Relaxed structures: Fm-3m Au(111) on R-3m Sr3P2O8(01-15)

14 cells of Au(111) on 2 of Sr3P2O8(01-15), with [11-2] along [12-3-1]; the film is strained by +4.5% and +1.8% in the plane and −4.0% along its normal. The learned potential PET-MAD placed the film on the substrate, for up to three pairs of terminations. DFT then relaxed up to 6 Å on each side of the interface, with the rest of the substrate held and the rest of the film rigid, and the same atoms of each slab alone.

The interface (Au70O96P24Sr36), relaxed in r2SCAN+rVV10:
226
Lattice="2.6816 10.1603 0 -10.7265 0 0 0 0 43.2" pbc="T T F"
O -10.069 1.294 7.279
O -4.706 1.294 7.279
O -9.434 4.691 7.46
O -4.071 4.691 7.46
O -6.655 4.533 7.636
O -1.292 4.533 7.636
O -7.89 9.043 7.993
O -2.527 9.043 7.993
Sr -8.223 2.712 8.323
Sr -2.859 2.712 8.323
P -5.326 4.829 8.315
P 0.038 4.829 8.315
P -10.517 0.393 8.407
P -5.154 0.393 8.407
Sr -7.989 6.476 8.522
Sr -2.626 6.476 8.522
Sr -5.269 8.857 8.59
Sr 0.094 8.857 8.59
O -5.369 6.356 8.746
O -0.005 6.356 8.746
O -6.545 0.771 9.01
O -1.182 0.771 9.01
O -9.435 0.576 9.537
O -4.071 0.576 9.537
O -5.163 3.96 9.591
O 0.2 3.96 9.591
O -7.94 5.112 10.479
O -2.577 5.112 10.479
O -3.899 8.078 10.489
O 1.465 8.078 10.489
O -6.724 8.077 10.569
O -1.361 8.077 10.569
O -7.975 2.619 10.942
O -2.611 2.619 10.942
Sr -5.334 2.199 11.277
Sr 0.029 2.199 11.277
Sr -5.325 6.106 11.414
Sr 0.038 6.106 11.414
P -8.016 8.289 11.383
P -2.653 8.289 11.383
P -7.982 4.043 11.569
P -2.618 4.043 11.569
Sr -8.047 0.021 11.651
Sr -2.684 0.021 11.651
O -8.067 9.745 11.918
O -2.704 9.745 11.918
O -9.253 4.218 12.433
O -3.889 4.218 12.433
O -6.732 4.205 12.467
O -1.368 4.205 12.467
O -8.045 7.293 12.542
O -2.682 7.293 12.542
O -5.363 8.576 13.422
O 0 8.576 13.422
O -9.303 1.449 13.514
O -6.787 1.449 13.514
O -3.939 1.449 13.514
O -1.424 1.449 13.514
O -5.363 6.139 14.047
O 0 6.139 14.047
P -8.045 1.661 14.385
P -2.682 1.661 14.385
Sr -8.045 5.716 14.396
Sr -2.682 5.716 14.396
Sr -8.045 9.704 14.486
Sr -2.682 9.704 14.486
Sr -5.363 3.531 14.576
Sr 0 3.531 14.576
P -5.363 7.586 14.587
P 0 7.586 14.587
O -8.045 3.109 14.925
O -2.682 3.109 14.925
O -6.621 7.799 15.458
O -4.105 7.799 15.458
O -1.258 7.799 15.458
O 1.258 7.799 15.458
O -8.045 0.671 15.55
O -2.682 0.671 15.55
O -5.363 1.955 16.43
O 0 1.955 16.43
O -6.621 4.988 16.523
O -4.105 4.988 16.523
O -1.258 4.988 16.523
O 1.258 4.988 16.523
O -8.045 9.678 17.055
O -2.682 9.678 17.055
P -5.363 5.2 17.394
P 0 5.2 17.394
Sr -5.363 9.255 17.404
Sr 0 9.255 17.404
Sr -8.045 3.083 17.495
Sr -2.682 3.083 17.495
P -5.363 0.965 17.596
P 0 0.965 17.596
Sr -8.045 7.07 17.585
Sr -2.682 7.07 17.585
O -5.363 6.648 17.934
O 0 6.648 17.934
O -9.469 1.177 18.467
O -6.621 1.177 18.467
O -4.105 1.177 18.467
O -1.258 1.177 18.467
O -5.363 4.21 18.559
O 0 4.21 18.559
O -8.06 5.49 19.434
O -2.711 5.487 19.415
O -6.772 8.539 19.526
O -3.926 8.538 19.525
O -1.407 8.54 19.517
O 1.438 8.544 19.528
O -8.06 3.054 20.067
O -2.702 3.055 20.066
Sr -5.356 2.636 20.376
Sr 0.008 2.633 20.366
P -8.03 8.724 20.409
P -2.664 8.725 20.4
Sr -5.351 6.642 20.531
Sr 0.026 6.655 20.535
Sr -8.043 0.428 20.602
Sr -2.678 0.439 20.605
P -8.04 4.507 20.608
P -2.682 4.513 20.596
O -10.704 0 20.995
O -5.344 0.003 20.983
O -1.402 4.736 21.433
O -9.293 4.718 21.494
O -6.769 4.719 21.46
O -3.934 4.724 21.483
O -8.027 7.687 21.535
O -2.652 7.692 21.53
O -5.274 8.842 22.317
O 0.066 8.889 22.329
O -1.401 2.003 22.427
O -6.758 1.993 22.453
O -9.307 1.912 22.62
O -3.94 1.911 22.669
O -5.409 6.47 23.2
O 0.008 6.498 23.187
P -7.982 2.127 23.408
P -2.601 2.207 23.401
Sr -5.34 3.946 23.524
Sr 0.045 3.954 23.484
Sr -8.044 6.281 23.516
Sr -2.664 6.261 23.489
Sr -2.812 10.113 23.532
P -5.378 7.988 23.587
P -0.015 8.017 23.594
Sr 2.562 10.157 23.561
O -2.612 3.673 23.889
O -7.998 3.566 23.986
O -6.687 8.287 24.329
O -1.331 8.258 24.334
O -7.824 0.995 24.421
O -4.106 8.185 24.426
O 1.245 8.252 24.442
O -2.374 1.183 24.515
Au -5.362 2.645 26.676
Au -0.411 4.051 26.693
Au -3.377 4.798 26.689
Au -6.202 5.416 26.667
Au -9.044 6.129 26.747
Au -7.488 0.533 26.78
Au -10.379 1.25 26.76
Au -2.52 1.921 26.776
Au -8.31 3.361 26.753
Au -1.189 6.793 26.755
Au -3.998 7.668 26.781
Au -6.906 8.438 26.791
Au 0.929 9.083 26.818
Au -1.949 9.982 26.833
Au -1.318 0.633 29.011
Au -4.164 1.438 29.046
Au -7.04 2.15 29.019
Au -9.93 2.856 29.043
Au -2.076 3.574 28.997
Au -4.949 4.297 29.025
Au -7.802 5.019 29.036
Au 0.029 5.725 29.047
Au -2.869 6.455 29.021
Au -5.719 7.16 28.986
Au -8.579 7.873 29.014
Au -0.768 8.597 28.991
Au -3.647 9.379 29.01
Au -6.491 10.102 29.005
Au -2.972 0.153 31.263
Au -5.845 0.879 31.263
Au -8.719 1.604 31.263
Au -0.865 2.33 31.263
Au -3.738 3.056 31.263
Au -6.611 3.781 31.263
Au -9.485 4.507 31.263
Au -1.631 5.233 31.263
Au -4.505 5.959 31.263
Au -7.378 6.684 31.263
Au 0.476 7.41 31.263
Au -2.397 8.136 31.263
Au -5.271 8.862 31.263
Au -8.144 9.587 31.263
Au -7.504 0.383 33.534
Au -10.377 1.109 33.534
Au -2.524 1.835 33.534
Au -5.397 2.56 33.534
Au -8.27 3.286 33.534
Au -0.417 4.012 33.534
Au -3.29 4.738 33.534
Au -6.163 5.463 33.534
Au -9.036 6.189 33.534
Au -1.183 6.915 33.534
Au -4.056 7.641 33.534
Au -6.929 8.366 33.534
Au 0.924 9.092 33.534
Au -1.949 9.818 33.534
Au -1.308 0.616 35.849
Au -4.181 1.341 35.849
Au -7.054 2.067 35.849
Au -9.927 2.793 35.849
Au -2.074 3.519 35.849
Au -4.947 4.244 35.849
Au -7.821 4.97 35.849
Au 0.033 5.696 35.849
Au -2.84 6.422 35.849
Au -5.713 7.147 35.849
Au -8.587 7.873 35.849
Au -0.733 8.599 35.849
Au -3.606 9.325 35.849
Au -6.48 10.05 35.849

The strained slab of Fm-3m Au(111) alone (Au70), relaxed in r2SCAN+rVV10:
70
Lattice="2.6816 10.1603 0 -10.7265 0 0 0 0 22.4" pbc="T T F"
Au -7.519 0.436 6.689
Au -10.39 1.165 6.689
Au -2.538 1.889 6.689
Au -5.412 2.614 6.689
Au -8.284 3.342 6.689
Au -0.432 4.066 6.689
Au -3.305 4.79 6.689
Au -6.18 5.518 6.689
Au -9.052 6.245 6.689
Au -1.199 6.969 6.689
Au -4.072 7.692 6.689
Au -6.945 8.422 6.689
Au 0.908 9.147 6.689
Au -1.965 9.872 6.689
Au -1.327 0.665 8.954
Au -4.201 1.39 8.954
Au -7.075 2.115 8.954
Au -9.947 2.843 8.954
Au -2.094 3.567 8.954
Au -4.968 4.293 8.954
Au -7.841 5.02 8.954
Au 0.012 5.745 8.954
Au -2.861 6.47 8.954
Au -5.734 7.196 8.954
Au -8.607 7.923 8.954
Au -0.754 8.648 8.954
Au -3.627 9.372 8.954
Au -6.5 10.099 8.954
Au -2.986 0.159 11.198
Au -5.859 0.884 11.198
Au -8.732 1.61 11.198
Au -0.879 2.336 11.198
Au -3.752 3.062 11.198
Au -6.625 3.787 11.198
Au -9.498 4.513 11.198
Au -1.645 5.239 11.198
Au -4.518 5.965 11.198
Au -7.391 6.69 11.198
Au 0.462 7.416 11.198
Au -2.411 8.142 11.198
Au -5.284 8.867 11.198
Au -8.157 9.593 11.198
Au -7.517 0.389 13.469
Au -10.39 1.115 13.469
Au -2.537 1.841 13.469
Au -5.41 2.566 13.469
Au -8.284 3.292 13.469
Au -0.43 4.018 13.469
Au -3.303 4.743 13.469
Au -6.176 5.469 13.469
Au -9.05 6.195 13.469
Au -1.196 6.921 13.469
Au -4.069 7.646 13.469
Au -6.943 8.372 13.469
Au 0.911 9.098 13.469
Au -1.962 9.824 13.469
Au -1.322 0.622 15.784
Au -4.195 1.347 15.784
Au -7.068 2.073 15.784
Au -9.941 2.799 15.784
Au -2.088 3.524 15.784
Au -4.961 4.25 15.784
Au -7.834 4.976 15.784
Au 0.019 5.702 15.784
Au -2.854 6.427 15.784
Au -5.727 7.153 15.784
Au -8.6 7.879 15.784
Au -0.747 8.605 15.784
Au -3.62 9.33 15.784
Au -6.493 10.056 15.784
